Relaxed structures: Fm-3m Ag(111) on R-3m Ca2AsI(0001)

9 cells of Ag(111) on 4 of Ca2AsI(0001), with [1-10] along [1-210]; the film is strained by +1.0% and +1.0% in the plane and −0.5% along its normal. The learned potential PET-MAD placed the film on the substrate, for up to three pairs of terminations. DFT then relaxed up to 6 Å on each side of the interface, with the rest of the substrate held and the rest of the film rigid, and the same atoms of each slab alone.

The interface (Ag45As12Ca24I12), relaxed in r2SCAN+rVV10:
93
Lattice="-8.7439 0 0 4.372 -7.5725 0 0 0 48" pbc="T T F"
I 2.058 -6.387 7.268
I -0.128 -2.601 7.268
Ca 2.035 -3.876 9.282
Ca -0.151 -0.089 9.282
Ca 0.115 -7.511 9.474
Ca -2.071 -3.725 9.474
As -4.374 -5.052 10.702
As -6.56 -1.265 10.702
As -0.004 -5.055 10.961
As -2.19 -1.269 10.961
Ca -2.244 -6.346 12.227
Ca -4.43 -2.56 12.227
Ca 2.237 -6.284 12.309
Ca 0.051 -2.498 12.309
I -2.186 -3.786 14.518
I 2.186 -3.786 14.518
I -4.372 0 14.518
I 0 0 14.518
Ca -4.372 -5.048 16.777
Ca 0 -5.048 16.777
Ca -6.558 -1.262 16.777
Ca -2.186 -1.262 16.777
As -2.186 -6.31 18.22
As 2.186 -6.31 18.22
As -4.372 -2.524 18.22
As 0 -2.524 18.22
Ca -2.186 -3.786 19.663
Ca 2.186 -3.786 19.663
Ca -4.372 0 19.663
Ca 0 0 19.663
I -4.372 -5.048 21.922
I 0 -5.048 21.922
I -6.558 -1.262 21.922
I -2.186 -1.262 21.922
Ca -2.181 -6.301 24.148
Ca 2.174 -6.31 24.143
Ca -4.369 -2.515 24.148
Ca -0.01 -2.524 24.142
As -4.357 -7.558 25.534
As -6.545 -3.773 25.537
As -2.207 -3.79 25.614
As -4.394 -0.009 25.616
Ca -4.404 -5.063 26.993
Ca 0.029 -5.027 27.016
Ca -6.596 -1.279 26.998
Ca -2.149 -1.234 27.02
I 2.204 -6.278 28.917
I 0.013 -2.525 28.922
Ag -1.416 -7.411 31.41
Ag -2.858 -4.911 31.406
Ag -4.324 -2.38 31.396
Ag 1.462 -7.469 31.534
Ag -4.28 -7.405 31.505
Ag -5.737 -4.857 31.502
Ag 0.018 -4.92 31.523
Ag -7.172 -2.359 31.503
Ag -1.471 -2.381 31.527
Ag -2.849 -6.577 33.793
Ag 0.052 -6.582 33.812
Ag 2.98 -6.583 33.799
Ag -4.298 -4.057 33.786
Ag -1.406 -4.059 33.809
Ag 1.518 -4.057 33.794
Ag -5.76 -1.525 33.786
Ag -2.862 -1.537 33.81
Ag 0.06 -1.532 33.797
Ag -4.287 -5.755 36.114
Ag -1.372 -5.755 36.114
Ag 1.542 -5.755 36.114
Ag -5.744 -3.231 36.114
Ag -2.83 -3.231 36.114
Ag 0.085 -3.231 36.114
Ag -7.202 -0.706 36.114
Ag -4.287 -0.706 36.114
Ag -1.372 -0.706 36.114
Ag -4.286 -7.441 38.448
Ag -1.372 -7.441 38.448
Ag 1.543 -7.441 38.448
Ag -5.744 -4.917 38.448
Ag -2.829 -4.917 38.448
Ag 0.085 -4.917 38.448
Ag -7.201 -2.393 38.448
Ag -4.287 -2.393 38.448
Ag -1.372 -2.393 38.448
Ag -2.83 -6.596 40.789
Ag 0.085 -6.596 40.789
Ag 2.999 -6.596 40.789
Ag -4.287 -4.072 40.789
Ag -1.373 -4.072 40.789
Ag 1.542 -4.072 40.789
Ag -5.745 -1.548 40.789
Ag -2.83 -1.548 40.789
Ag 0.085 -1.548 40.789

The strained slab of Fm-3m Ag(111) alone (Ag45), relaxed in r2SCAN+rVV10:
45
Lattice="-8.7439 0 0 4.372 -7.5725 0 0 0 22.4" pbc="T T F"
Ag -4.311 -7.414 6.53
Ag -1.394 -7.415 6.531
Ag 1.52 -7.417 6.531
Ag -5.771 -4.89 6.53
Ag -2.856 -4.891 6.53
Ag 0.059 -4.89 6.531
Ag -7.224 -2.367 6.53
Ag -4.31 -2.368 6.53
Ag -1.395 -2.367 6.529
Ag -2.853 -6.578 8.87
Ag 0.063 -6.576 8.869
Ag 2.976 -6.575 8.871
Ag -4.31 -4.053 8.869
Ag -1.399 -4.051 8.871
Ag 1.516 -4.051 8.87
Ag -5.767 -1.529 8.869
Ag -2.85 -1.53 8.87
Ag 0.062 -1.527 8.869
Ag -4.311 -5.736 11.196
Ag -1.397 -5.736 11.196
Ag 1.518 -5.736 11.196
Ag -5.769 -3.212 11.196
Ag -2.854 -3.212 11.196
Ag 0.06 -3.212 11.196
Ag -7.226 -0.687 11.196
Ag -4.311 -0.687 11.196
Ag -1.397 -0.687 11.196
Ag -4.311 -7.422 13.53
Ag -1.396 -7.422 13.53
Ag 1.518 -7.422 13.53
Ag -5.768 -4.898 13.53
Ag -2.854 -4.898 13.53
Ag 0.061 -4.898 13.53
Ag -7.226 -2.374 13.53
Ag -4.311 -2.374 13.53
Ag -1.396 -2.374 13.53
Ag -2.854 -6.577 15.871
Ag 0.06 -6.577 15.871
Ag 2.975 -6.577 15.871
Ag -4.312 -4.053 15.871
Ag -1.397 -4.053 15.871
Ag 1.517 -4.053 15.871
Ag -5.769 -1.529 15.871
Ag -2.854 -1.529 15.871
Ag 0.06 -1.529 15.871
